Relaxed structures from a DFT study of Cd on Mo's site at the top of the slip by 1/2[11-1] on (112) in Mo (Im-3m)

They can include metastable forms and reference structures, such as a clean host or a free molecule. Learned potentials proposed many of the starting structures, and made any amorphous part.

A guest at one site (CdMo101), relaxed in r2SCAN with the slip held:
102
Lattice="0 -8.9119 0 8.1861 4.4559 0 0.6458 -2.228 22.0509" pbc="T T T"
Mo 0.91 -6.685 0.544
Mo 3.638 -6.684 0.542
Mo 0.91 -2.228 0.543
Mo 3.637 -2.229 0.542
Mo 6.366 -2.228 0.542
Mo 6.368 2.23 0.542
Mo 1.818 -4.456 1.826
Mo 4.55 -4.457 1.831
Mo 7.274 -4.456 1.827
Mo 1.82 -0.001 1.832
Mo 4.548 0.001 1.826
Mo 7.277 0.001 1.829
Mo 2.73 -6.687 3.117
Mo 2.731 -2.226 3.116
Mo 5.457 -2.226 3.115
Mo 8.185 -2.229 3.113
Mo 5.457 2.226 3.117
Mo 8.184 2.23 3.113
Mo 0.907 -8.912 4.398
Mo 0.909 -4.456 4.4
Mo 3.636 -4.455 4.391
Mo 6.372 -4.456 4.414
Mo 3.641 0 4.397
Mo 6.365 -0.001 4.399
Mo 1.819 -6.68 5.685
Mo 4.549 -6.682 5.692
Mo 1.818 -2.231 5.685
Mo 4.55 -2.231 5.694
Mo 7.275 -2.241 5.68
Mo 7.277 2.24 5.681
Mo 2.729 -4.457 6.946
Mo 2.747 -0.001 6.933
Mo 8.179 0 6.937
Mo 5.413 -4.456 6.953
Mo 8.198 -4.455 6.989
Mo 5.479 0 6.963
Mo 0.898 -6.631 8.247
Mo 0.901 -2.28 8.245
Mo 6.379 -2.244 8.244
Mo 6.376 2.244 8.241
Mo 3.639 -6.713 8.27
Mo 3.638 -2.199 8.267
Mo 1.809 -4.454 9.497
Mo 4.486 -4.455 9.531
Mo 7.106 -4.462 9.524
Mo 4.74 0.005 9.512
Cd 1.839 -8.913 9.565
Mo 7.306 0 9.554
Mo 1.535 -6.617 11.05
Mo 7.028 -2.223 11.041
Mo 7.027 2.223 11.045
Mo 4.298 -6.647 11.057
Mo 1.523 -2.297 11.05
Mo 4.294 -2.263 11.056
Mo 2.468 -8.91 12.339
Mo 2.472 -4.456 12.335
Mo 5.201 -4.456 12.319
Mo 7.924 -4.456 12.329
Mo 5.174 -0.001 12.291
Mo 7.921 -0.001 12.338
Mo 0.645 -6.678 13.608
Mo 3.378 -6.682 13.615
Mo 6.101 -6.688 13.616
Mo 0.645 -2.234 13.611
Mo 3.377 -2.229 13.613
Mo 6.101 -2.225 13.614
Mo 1.558 -8.912 14.879
Mo 1.556 -4.457 14.886
Mo 4.287 -4.456 14.884
Mo 7.014 -4.454 14.877
Mo 4.284 -0.001 14.873
Mo 7.005 0 14.876
Mo 2.464 -6.685 16.168
Mo 5.195 -6.682 16.169
Mo 2.464 -2.227 16.168
Mo 5.193 -2.229 16.168
Mo 7.923 -2.23 16.168
Mo 7.923 2.229 16.168
Mo 0.645 -8.912 17.453
Mo 3.375 -8.911 17.452
Mo 0.644 -4.455 17.452
Mo 3.375 -4.456 17.455
Mo 6.105 -4.456 17.457
Mo 6.103 -0.001 17.454
Mo 1.555 -6.684 18.741
Mo 4.284 -6.684 18.739
Mo 7.014 -6.684 18.743
Mo 1.555 -2.228 18.74
Mo 4.284 -2.229 18.74
Mo 7.012 -2.227 18.741
Mo 2.464 -8.91 20.025
Mo 2.465 -4.456 20.026
Mo 5.194 -4.457 20.024
Mo 7.924 -4.456 20.025
Mo 5.194 0 20.024
Mo 7.921 -0.001 20.026
Mo 0.645 -6.684 21.308
Mo 3.375 -6.684 21.309
Mo 6.102 -6.684 21.308
Mo 0.647 -2.228 21.312
Mo 3.374 -2.228 21.309
Mo 6.104 -2.228 21.311

A guest at one site (CdMo101), relaxed in r2SCAN with the slip held:
102
Lattice="0 -8.9119 0 8.1861 4.4559 0 0.6458 -2.228 22.0509" pbc="T T T"
Mo 0.911 -6.685 0.543
Mo 3.639 -6.684 0.537
Mo 0.907 -2.228 0.54
Mo 3.64 -2.227 0.543
Mo 6.363 -2.229 0.539
Mo 6.368 2.229 0.542
Mo 1.821 -4.458 1.828
Mo 4.544 -4.458 1.825
Mo 7.277 -4.455 1.825
Mo 1.821 0 1.829
Mo 4.545 0.003 1.826
Mo 7.278 -0.001 1.825
Mo 2.725 -6.684 3.116
Mo 2.729 -2.229 3.11
Mo 5.467 -2.228 3.122
Mo 8.179 -2.227 3.104
Mo 5.456 2.228 3.115
Mo 8.189 2.228 3.117
Mo 0.909 -8.919 4.397
Mo 0.91 -4.448 4.397
Mo 3.643 -4.45 4.394
Mo 6.363 -4.448 4.394
Mo 3.643 -0.008 4.395
Mo 6.362 -0.007 4.393
Mo 1.829 -6.684 5.635
Mo 4.553 -6.684 5.687
Mo 1.827 -2.228 5.683
Mo 4.524 -2.228 5.683
Mo 7.293 -2.229 5.712
Mo 7.26 2.228 5.675
Mo 5.463 -4.452 6.944
Mo 8.177 -4.501 6.942
Mo 5.463 -0.003 6.944
Mo 8.176 0.044 6.939
Mo 2.733 -4.481 6.973
Mo 2.732 0.025 6.971
Mo 3.645 -2.228 8.234
Mo 6.272 -2.228 8.237
Cd 0.891 -6.684 8.334
Mo 3.719 -6.682 8.254
Mo 0.921 -2.228 8.252
Mo 6.38 2.227 8.257
Mo 7.244 -4.443 9.505
Mo 4.531 -0.003 9.549
Mo 7.239 -0.017 9.509
Mo 1.876 -9.004 9.583
Mo 4.531 -4.456 9.551
Mo 1.865 -4.357 9.579
Mo 1.62 -6.678 11.044
Mo 4.245 -2.228 11.025
Mo 6.985 -2.231 11.047
Mo 7.029 2.23 11.027
Mo 4.305 -6.687 11.064
Mo 1.521 -2.228 11.092
Mo 2.463 -8.9 12.327
Mo 2.466 -4.469 12.326
Mo 5.194 -4.464 12.331
Mo 7.921 -4.444 12.322
Mo 5.199 0.006 12.331
Mo 7.919 -0.009 12.321
Mo 0.651 -6.684 13.601
Mo 3.38 -6.685 13.616
Mo 6.111 -6.683 13.612
Mo 0.641 -2.228 13.625
Mo 3.37 -2.228 13.613
Mo 6.094 -2.227 13.597
Mo 1.554 -8.908 14.883
Mo 1.552 -4.459 14.883
Mo 4.286 -4.454 14.884
Mo 7.014 -4.452 14.881
Mo 4.285 0 14.881
Mo 7.013 -0.006 14.883
Mo 2.464 -6.683 16.165
Mo 5.197 -6.685 16.168
Mo 2.465 -2.227 16.167
Mo 5.193 -2.23 16.165
Mo 7.921 -2.227 16.159
Mo 7.921 2.228 16.167
Mo 0.645 -8.911 17.453
Mo 3.376 -8.913 17.455
Mo 0.646 -4.456 17.454
Mo 3.374 -4.456 17.454
Mo 6.103 -4.455 17.454
Mo 6.103 0 17.453
Mo 1.555 -6.684 18.737
Mo 4.284 -6.684 18.738
Mo 7.012 -6.685 18.74
Mo 1.555 -2.228 18.737
Mo 4.285 -2.228 18.739
Mo 7.013 -2.227 18.74
Mo 2.465 -8.911 20.022
Mo 2.465 -4.456 20.024
Mo 5.192 -4.457 20.023
Mo 7.925 -4.456 20.025
Mo 5.192 0 20.026
Mo 7.923 0 20.023
Mo 0.645 -6.684 21.309
Mo 3.373 -6.683 21.306
Mo 6.106 -6.683 21.306
Mo 0.646 -2.227 21.308
Mo 3.372 -2.229 21.305
Mo 6.104 -2.229 21.305

A guest at one site (CdMo101), relaxed in r2SCAN with the slip held:
102
Lattice="0 -8.9119 0 8.1861 4.4559 0 0.6458 -2.228 22.0509" pbc="T T T"
Mo 0.91 -6.685 0.539
Mo 3.641 -6.684 0.543
Mo 0.909 -2.227 0.539
Mo 3.64 -2.228 0.542
Mo 6.365 -2.226 0.538
Mo 6.365 2.226 0.538
Mo 1.818 -4.456 1.83
Mo 4.549 -4.457 1.824
Mo 7.285 -4.456 1.836
Mo 1.814 0.001 1.816
Mo 4.547 0 1.823
Mo 7.275 0 1.831
Mo 2.729 -6.676 3.107
Mo 2.729 -2.236 3.106
Mo 5.464 -2.236 3.109
Mo 8.179 -2.236 3.105
Mo 5.464 2.235 3.109
Mo 8.179 2.236 3.105
Mo 3.653 0 4.332
Mo 0.916 -8.913 4.422
Mo 0.898 -4.455 4.393
Mo 3.648 -4.456 4.396
Mo 6.338 -4.456 4.404
Mo 6.375 0 4.4
Mo 4.552 -6.707 5.705
Mo 1.808 -6.62 5.655
Mo 1.81 -2.29 5.655
Mo 4.549 -2.206 5.703
Mo 7.284 -2.23 5.683
Mo 7.283 2.228 5.682
Mo 8.108 -4.456 6.947
Mo 2.732 -4.455 6.966
Mo 5.451 -4.456 6.966
Cd 2.727 -0.001 6.974
Mo 5.534 -0.001 6.972
Mo 8.192 0 6.975
Mo 0.911 -6.706 8.237
Mo 0.901 -2.206 8.237
Mo 3.645 -6.626 8.296
Mo 3.652 -2.285 8.3
Mo 6.359 -2.228 8.265
Mo 6.362 2.226 8.267
Mo 1.824 -4.454 9.542
Mo 7.278 -4.45 9.543
Mo 4.523 0 9.506
Mo 7.322 -0.002 9.546
Mo 1.77 -8.916 9.594
Mo 4.57 -4.459 9.554
Mo 1.551 -6.682 11.044
Mo 4.294 -6.704 11.049
Mo 1.565 -2.232 11.046
Mo 4.286 -2.211 11.05
Mo 7.007 -2.229 11.048
Mo 7.001 2.234 11.046
Mo 2.458 -8.912 12.338
Mo 2.47 -4.457 12.318
Mo 5.191 -4.455 12.332
Mo 7.926 -4.457 12.32
Mo 5.193 0.002 12.314
Mo 7.924 -0.001 12.321
Mo 0.644 -6.683 13.611
Mo 3.375 -6.685 13.608
Mo 6.105 -6.685 13.613
Mo 0.643 -2.23 13.609
Mo 3.377 -2.225 13.609
Mo 6.103 -2.227 13.612
Mo 1.554 -8.912 14.881
Mo 1.557 -4.455 14.879
Mo 4.286 -4.456 14.882
Mo 7.011 -4.457 14.88
Mo 4.285 -0.001 14.884
Mo 7.011 0 14.877
Mo 2.464 -6.683 16.165
Mo 5.193 -6.684 16.165
Mo 2.463 -2.229 16.165
Mo 5.194 -2.227 16.167
Mo 7.923 -2.228 16.166
Mo 7.925 2.227 16.167
Mo 0.645 -8.911 17.454
Mo 3.374 -8.91 17.452
Mo 0.645 -4.457 17.451
Mo 3.374 -4.457 17.451
Mo 6.104 -4.457 17.452
Mo 6.105 -0.001 17.452
Mo 1.555 -6.684 18.738
Mo 4.285 -6.684 18.738
Mo 7.012 -6.685 18.737
Mo 1.557 -2.227 18.739
Mo 4.284 -2.229 18.736
Mo 7.011 -2.227 18.74
Mo 2.465 -8.913 20.024
Mo 2.465 -4.455 20.021
Mo 5.192 -4.458 20.021
Mo 7.924 -4.457 20.021
Mo 5.192 0.001 20.022
Mo 7.924 0.001 20.021
Mo 0.646 -6.683 21.306
Mo 3.373 -6.683 21.307
Mo 6.104 -6.683 21.308
Mo 0.642 -2.228 21.306
Mo 3.375 -2.229 21.31
Mo 6.105 -2.229 21.303

A guest at one site (CdMo101), relaxed in r2SCAN with the slip held:
102
Lattice="0 -8.9119 0 8.1861 4.4559 0 0.6458 -2.228 22.0509" pbc="T T T"
Cd 0.911 -6.683 0.543
Mo 3.712 -6.684 0.549
Mo 0.909 -2.228 0.544
Mo 3.639 -2.228 0.537
Mo 6.293 -2.229 0.54
Mo 6.365 2.228 0.554
Mo 4.538 -4.456 1.845
Mo 7.275 -4.433 1.823
Mo 4.537 0 1.843
Mo 7.275 -0.022 1.824
Mo 1.831 -4.393 1.865
Mo 1.831 -0.064 1.865
Mo 2.715 -6.683 3.105
Mo 2.741 -2.227 3.132
Mo 5.449 -2.228 3.127
Mo 5.486 2.228 3.121
Mo 8.178 2.227 3.131
Mo 8.176 -2.229 3.189
Mo 0.909 -8.921 4.421
Mo 3.645 -4.464 4.419
Mo 6.36 -4.463 4.416
Mo 0.91 -4.447 4.421
Mo 3.646 0.008 4.42
Mo 6.36 0.007 4.415
Mo 1.826 -6.684 5.709
Mo 4.539 -6.684 5.69
Mo 1.822 -2.228 5.695
Mo 4.55 -2.228 5.696
Mo 7.274 -2.228 5.703
Mo 7.276 2.228 5.702
Mo 2.728 -4.458 6.971
Mo 5.459 -4.453 6.972
Mo 8.184 -4.455 6.969
Mo 2.729 0.001 6.973
Mo 5.459 -0.002 6.973
Mo 8.185 -0.001 6.968
Mo 0.909 -6.684 8.254
Mo 3.646 -6.683 8.258
Mo 0.908 -2.228 8.259
Mo 3.635 -2.228 8.26
Mo 6.366 -2.228 8.265
Mo 6.365 2.227 8.253
Mo 1.819 -8.908 9.533
Mo 1.819 -4.457 9.537
Mo 4.546 -4.456 9.536
Mo 7.276 -4.457 9.541
Mo 4.55 -0.003 9.543
Mo 7.277 0.002 9.539
Mo 1.552 -6.683 11.038
Mo 4.278 -6.68 11.04
Mo 1.561 -2.227 11.036
Mo 4.288 -2.231 11.038
Mo 7.009 -2.226 11.041
Mo 7.017 2.224 11.038
Mo 2.466 -8.914 12.31
Mo 2.463 -4.454 12.318
Mo 5.194 -4.456 12.315
Mo 7.925 -4.457 12.315
Mo 5.19 0 12.32
Mo 7.925 0.002 12.317
Mo 0.645 -6.685 13.604
Mo 3.373 -6.683 13.599
Mo 6.104 -6.683 13.599
Mo 0.645 -2.227 13.604
Mo 3.374 -2.23 13.601
Mo 6.105 -2.228 13.601
Mo 1.558 -8.912 14.874
Mo 1.554 -4.456 14.872
Mo 4.287 -4.456 14.874
Mo 7.008 -4.456 14.873
Mo 4.285 0 14.867
Mo 7.012 0 14.872
Mo 2.467 -6.683 16.16
Mo 5.191 -6.686 16.157
Mo 2.467 -2.228 16.16
Mo 5.191 -2.226 16.158
Mo 7.923 -2.23 16.157
Mo 7.924 2.231 16.156
Mo 0.638 -8.912 17.435
Mo 3.374 -8.913 17.442
Mo 3.376 -4.456 17.443
Mo 0.645 -4.455 17.451
Mo 6.112 -4.457 17.455
Mo 6.103 0 17.45
Mo 1.556 -6.676 18.726
Mo 4.291 -6.676 18.729
Mo 7.005 -6.674 18.726
Mo 1.554 -2.237 18.726
Mo 4.292 -2.235 18.729
Mo 7.006 -2.237 18.725
Mo 2.477 -8.912 19.947
Mo 2.475 -4.455 20.013
Mo 5.166 -4.456 20.024
Mo 7.933 -4.456 20.04
Mo 5.201 0 20.017
Mo 7.909 -0.001 20.014
Mo 3.377 -6.706 21.319
Mo 6.113 -6.685 21.299
Mo 0.635 -6.619 21.275
Mo 0.635 -2.291 21.276
Mo 3.375 -2.205 21.319
Mo 6.112 -2.228 21.3

A guest at one site (CdMo101), relaxed in r2SCAN with the slip held:
102
Lattice="0 -8.9119 0 8.1861 4.4559 0 0.6458 -2.228 22.0509" pbc="T T T"
Mo 6.365 -2.204 0.536
Mo 6.366 2.204 0.536
Mo 0.921 -6.749 0.58
Mo 3.628 -6.684 0.556
Mo 0.921 -2.164 0.578
Mo 3.629 -2.227 0.558
Mo 1.808 -4.456 1.816
Mo 4.577 -4.456 1.833
Mo 7.267 -4.456 1.844
Mo 1.831 0.001 1.842
Mo 4.54 0 1.84
Mo 7.264 -0.001 1.904
Mo 2.736 -6.675 3.132
Mo 2.736 -2.237 3.132
Mo 5.451 -2.236 3.13
Mo 8.185 -2.237 3.133
Mo 5.45 2.236 3.129
Mo 8.186 2.238 3.132
Mo 0.912 -8.913 4.409
Mo 0.915 -4.456 4.423
Mo 3.63 -4.455 4.403
Mo 6.365 -4.456 4.415
Mo 3.639 -0.001 4.409
Mo 6.368 0.001 4.416
Mo 1.819 -6.681 5.7
Mo 4.549 -6.686 5.701
Mo 1.819 -2.23 5.7
Mo 4.55 -2.226 5.701
Mo 7.275 -2.229 5.698
Mo 7.275 2.228 5.697
Mo 2.733 -4.457 6.968
Mo 5.456 -4.455 6.966
Mo 8.187 -4.456 6.969
Mo 2.73 0.001 6.97
Mo 5.457 0 6.974
Mo 8.182 0 6.968
Mo 0.909 -6.683 8.254
Mo 3.638 -6.682 8.26
Mo 0.912 -2.229 8.255
Mo 3.636 -2.231 8.26
Mo 6.367 -2.23 8.262
Mo 6.367 2.232 8.26
Mo 1.821 -8.912 9.532
Mo 1.815 -4.456 9.534
Mo 4.544 -4.456 9.536
Mo 7.277 -4.459 9.534
Mo 4.551 0.001 9.532
Mo 7.279 0.002 9.538
Mo 1.552 -6.686 11.033
Mo 4.281 -6.685 11.038
Mo 1.555 -2.225 11.036
Mo 4.288 -2.228 11.034
Mo 7.017 -2.228 11.036
Mo 7.011 2.228 11.039
Mo 2.464 -8.916 12.31
Mo 2.465 -4.454 12.309
Mo 5.196 -4.453 12.31
Mo 7.92 -4.454 12.315
Mo 5.194 -0.002 12.311
Mo 7.923 -0.001 12.316
Mo 0.65 -6.684 13.603
Mo 3.375 -6.684 13.596
Mo 6.102 -6.684 13.601
Mo 0.645 -2.228 13.601
Mo 3.376 -2.228 13.605
Mo 6.099 -2.227 13.602
Mo 1.557 -8.912 14.873
Mo 1.557 -4.455 14.872
Mo 4.282 -4.458 14.869
Mo 7.013 -4.454 14.87
Mo 4.283 0.002 14.87
Mo 7.013 -0.002 14.87
Mo 7.917 -2.228 16.147
Mo 2.464 -6.685 16.154
Mo 5.192 -6.683 16.162
Mo 2.467 -2.227 16.155
Mo 5.202 -2.229 16.167
Mo 7.92 2.229 16.162
Mo 0.646 -8.922 17.438
Mo 3.382 -8.919 17.442
Mo 0.647 -4.447 17.438
Mo 3.381 -4.448 17.44
Mo 6.096 -4.447 17.438
Mo 6.096 -0.009 17.438
Mo 1.568 -6.683 18.667
Mo 4.292 -6.684 18.73
Mo 7.001 -6.685 18.728
Mo 1.564 -2.228 18.726
Mo 4.255 -2.228 18.737
Mo 7.024 -2.228 18.754
Mo 2.466 -8.888 20.034
Mo 2.467 -4.48 20.034
Mo 5.203 -4.456 20.013
Mo 7.911 -4.52 19.992
Mo 5.203 0 20.014
Mo 7.911 0.065 19.991
Cd 0.646 -6.684 21.311
Mo 3.448 -6.684 21.314
Mo 6.1 -6.683 21.319
Mo 0.646 -2.228 21.311
Mo 3.378 -2.228 21.302
Mo 6.03 -2.228 21.307
